Relaxed crystal structures

Bi2Te (P-3m1), relaxed in r2SCAN+rVV10:
{"group": "P-3m1", "cell": {"a": 4.533, "c": 5.626}, "sites": [["Te", "1a", 0, 0, 0], ["Bi", "2d", "1/3", "2/3", 0.3387]]}

PbPoTe (Fmmm), relaxed in r2SCAN+rVV10:
{"group": "Fmmm", "cell": {"a": 10.001, "b": 10.074, "c": 8.167}, "sites": [["Pb", "8f", 0.25, 0.25, 0.25], ["Te", "8g", 0.14, 0, 0], ["Po", "8h", 0, 0.3532, 0]]}

TiPoTe (P3m1), relaxed in r2SCAN+rVV10:
{"group": "P3m1", "cell": {"a": 3.823, "c": 6.793}, "sites": [["Ti", "1a", 0, 0, 0], ["Te", "1b", "1/3", "2/3", 0.242], ["Po", "1c", "2/3", "1/3", 0.7289]]}

CuRhTe (Pnma), relaxed in r2SCAN+rVV10:
{"group": "Pnma", "cell": {"a": 6.639, "b": 3.687, "c": 8}, "sites": [["Rh", "4c", 0.1211, 0.25, 0.7353], ["Cu", "4c", 0.0974, 0.25, 0.075], ["Te", "4c", 0.6748, 0.25, 0.107]]}

LiIrTe (P63/mmc), relaxed in r2SCAN+rVV10:
{"group": "P6_3/mmc", "cell": {"a": 4.445, "c": 5.646}, "sites": [["Ir", "2a", 0, 0, 0], ["Te", "2c", "1/3", "2/3", 0.25], ["Li", "2d", "1/3", "2/3", 0.75]]}

Bi6ZrTe5 (P-3m1), relaxed in r2SCAN+rVV10:
{"group": "P-3m1", "cell": {"a": 4.298, "c": 25.801}, "sites": [["Te", "1a", 0, 0, 0], ["Bi", "2d", "1/3", "2/3", 0.0804], ["Te", "2d", "1/3", "2/3", 0.8511], ["Bi", "2c", 0, 0, 0.257], ["Bi", "2d", "1/3", "2/3", 0.3229], ["Te", "2d", "1/3", "2/3", 0.5635], ["Zr", "1b", 0, 0, 0.5]]}

Bi2Pd3Au4Te6 (P-3m1), relaxed in r2SCAN:
{"group": "P-3m1", "cell": {"a": 8.708, "c": 5.648}, "sites": [["Pd", "3e", 0.5, 0, 0], ["Au", "1b", 0, 0, 0.5], ["Au", "3f", 0.5, 0, 0.5], ["Te", "6i", 0.1701, 0.8299, 0.2367], ["Bi", "2d", "1/3", "2/3", 0.7732]]}

Pd4Au6Po4Te7 (P-3m1), relaxed in r2SCAN+rVV10:
{"group": "P-3m1", "cell": {"a": 4.32, "c": 31.735}, "sites": [["Te", "1a", 0, 0, 0], ["Au", "2d", "1/3", "2/3", 0.0482], ["Po", "2d", "1/3", "2/3", 0.9014], ["Pd", "2d", "1/3", "2/3", 0.1438], ["Te", "2c", 0, 0, 0.183], ["Au", "2d", "1/3", "2/3", 0.2324], ["Po", "2d", "1/3", "2/3", 0.7173], ["Pd", "2d", "1/3", "2/3", 0.3251], ["Te", "2c", 0, 0, 0.365], ["Au", "2d", "1/3", "2/3", 0.4173], ["Te", "2d", "1/3", "2/3", 0.5433]]}

Cu6Pd4Po4Te7 (P-3m1), relaxed in r2SCAN:
{"group": "P-3m1", "cell": {"a": 4.22, "c": 30.742}, "sites": [["Te", "1a", 0, 0, 0], ["Cu", "2d", "1/3", "2/3", 0.048], ["Po", "2d", "1/3", "2/3", 0.9064], ["Cu", "2d", "1/3", "2/3", 0.1385], ["Te", "2c", 0, 0, 0.1835], ["Pd", "2d", "1/3", "2/3", 0.2276], ["Po", "2d", "1/3", "2/3", 0.7243], ["Cu", "2d", "1/3", "2/3", 0.3216], ["Te", "2c", 0, 0, 0.3654], ["Pd", "2d", "1/3", "2/3", 0.4101], ["Te", "2d", "1/3", "2/3", 0.547]]}

PdAu2Po3Te3 (P31m), relaxed in r2SCAN:
{"group": "P31m", "cell": {"a": 7.31, "c": 5.294}, "sites": [["Pd", "1a", 0, 0, 0], ["Au", "2b", "1/3", "2/3", 0.0025], ["Te", "3c", 0.3209, 0, 0.2698], ["Po", "3c", 0.6789, 0, 0.7128]]}

Pd4Au6Po4Te7 (C2/m), no spin, relaxed in r2SCAN+rVV10:
{"group": "C2/m", "cell": {"a": 7.478, "b": 4.348, "c": 31.22, "beta": 94.68}, "sites": [["Te", "2a", 0, 0, 0], ["Au", "4i", 0.3515, 0, 0.0489], ["Po", "4i", 0.7037, 0, 0.1002], ["Pd", "4i", 0.3851, 0, 0.1459], ["Te", "4i", 0.0658, 0, 0.1858], ["Au", "4i", 0.4213, 0, 0.2361], ["Po", "4i", 0.7754, 0, 0.2867], ["Pd", "4i", 0.4571, 0, 0.3304], ["Te", "4i", 0.136, 0, 0.371], ["Au", "4i", 0.4656, 0, 0.4239], ["Te", "4i", 0.8047, 0, 0.4655]]}

Pd4Au6Po4Te7 (C2/m), relaxed in r2SCAN+rVV10:
{"group": "C2/m", "cell": {"a": 7.452, "b": 4.32, "c": 31.55, "beta": 94.35}, "sites": [["Te", "2a", 0, 0, 0], ["Au", "4i", 0.3498, 0, 0.0486], ["Po", "4i", 0.7004, 0, 0.1], ["Pd", "4i", 0.3814, 0, 0.1454], ["Te", "4i", 0.0612, 0, 0.1845], ["Au", "4i", 0.4146, 0, 0.2349], ["Te", "4i", 0.7683, 0, 0.2835], ["Pd", "4i", 0.4495, 0, 0.3246], ["Te", "4i", 0.1297, 0, 0.3672], ["Au", "4i", 0.4707, 0, 0.4167], ["Po", "4i", 0.8153, 0, 0.4638]]}

HgPd3Au4Po4Te6 (C2/m), relaxed in r2SCAN:
{"group": "C2/m", "cell": {"a": 7.633, "b": 4.23, "c": 29.108, "beta": 93.61}, "sites": [["Hg", "2b", 0, 0.5, 0], ["Po", "4i", 0.1653, 0, 0.0736], ["Pd", "4i", -0.1472, 0, 0.1216], ["Te", "4i", 0.5469, 0, 0.1657], ["Au", "4i", 0.9546, 0, 0.2244], ["Te", "4i", 0.3105, 0, 0.27], ["Te", "4i", 0.6029, 0, 0.3482], ["Au", "4i", -0.0434, 0, 0.3934], ["Po", "4i", 0.3148, 0, 0.4528], ["Pd", "2c", 0, 0, 0.5]]}

Ag4Pd4Au2Po4Te7 (C2/m), relaxed in r2SCAN:
{"group": "C2/m", "cell": {"a": 7.523, "b": 4.397, "c": 31.548, "beta": 94.8}, "sites": [["Te", "2a", 0, 0, 0], ["Ag", "4i", 0.3524, 0, 0.0471], ["Po", "4i", 0.7073, 0, 0.1014], ["Pd", "4i", 0.3882, 0, 0.1442], ["Te", "4i", 0.0691, 0, 0.1851], ["Ag", "4i", 0.424, 0, 0.2352], ["Po", "4i", 0.7781, 0, 0.2876], ["Pd", "4i", 0.461, 0, 0.3301], ["Te", "4i", 0.1418, 0, 0.371], ["Au", "4i", 0.4581, 0, 0.424], ["Te", "4i", 0.7913, 0, 0.4655]]}

Ag4Pd4Au2Po4Te7 (C2/m), relaxed in r2SCAN+rVV10:
{"group": "C2/m", "cell": {"a": 7.492, "b": 4.37, "c": 31.234, "beta": 94.8}, "sites": [["Te", "2a", 0, 0, 0], ["Ag", "4i", 0.3522, 0, 0.0471], ["Po", "4i", 0.7069, 0, 0.101], ["Pd", "4i", 0.3875, 0, 0.1442], ["Te", "4i", 0.0679, 0, 0.1853], ["Ag", "4i", 0.4223, 0, 0.2355], ["Po", "4i", 0.7766, 0, 0.2878], ["Pd", "4i", 0.4579, 0, 0.3305], ["Te", "4i", 0.137, 0, 0.3718], ["Au", "4i", 0.4643, 0, 0.4241], ["Te", "4i", 0.8026, 0, 0.4655]]}

Ag4Pd4Au2Po4Te7 (P-3m1), relaxed in r2SCAN+rVV10:
{"group": "P-3m1", "cell": {"a": 4.135, "c": 34.887}, "sites": [["Te", "1a", 0, 0, 0], ["Au", "2d", "1/3", "2/3", 0.0474], ["Po", "2d", "1/3", "2/3", 0.9068], ["Po", "2c", 0, 0, 0.1621], ["Pd", "2d", "1/3", "2/3", 0.2047], ["Te", "2d", "1/3", "2/3", 0.7545], ["Ag", "2c", 0, 0, 0.2932], ["Ag", "2d", "1/3", "2/3", 0.6672], ["Te", "2c", 0, 0, 0.3804], ["Pd", "2d", "1/3", "2/3", 0.422], ["Te", "2d", "1/3", "2/3", 0.5389]]}

Ag4Pd4Au2Po4Te7 (R-3m), relaxed in r2SCAN+rVV10:
{"group": "R-3m", "cell": {"a": 4.326, "c": 94.376}, "sites": [["Ag", "6c", 0, 0, 0.349], ["Ag", "6c", 0, 0, 0.4116], ["Pd", "6c", 0, 0, 0.3813], ["Pd", "6c", 0, 0, 0.4417], ["Au", "6c", 0, 0, 0.4724], ["Po", "6c", 0, 0, 0.1787], ["Po", "6c", 0, 0, 0.2997], ["Te", "3a", 0, 0, 0], ["Te", "6c", 0, 0, 0.0614], ["Te", "6c", 0, 0, 0.1228], ["Te", "6c", 0, 0, 0.2382]]}
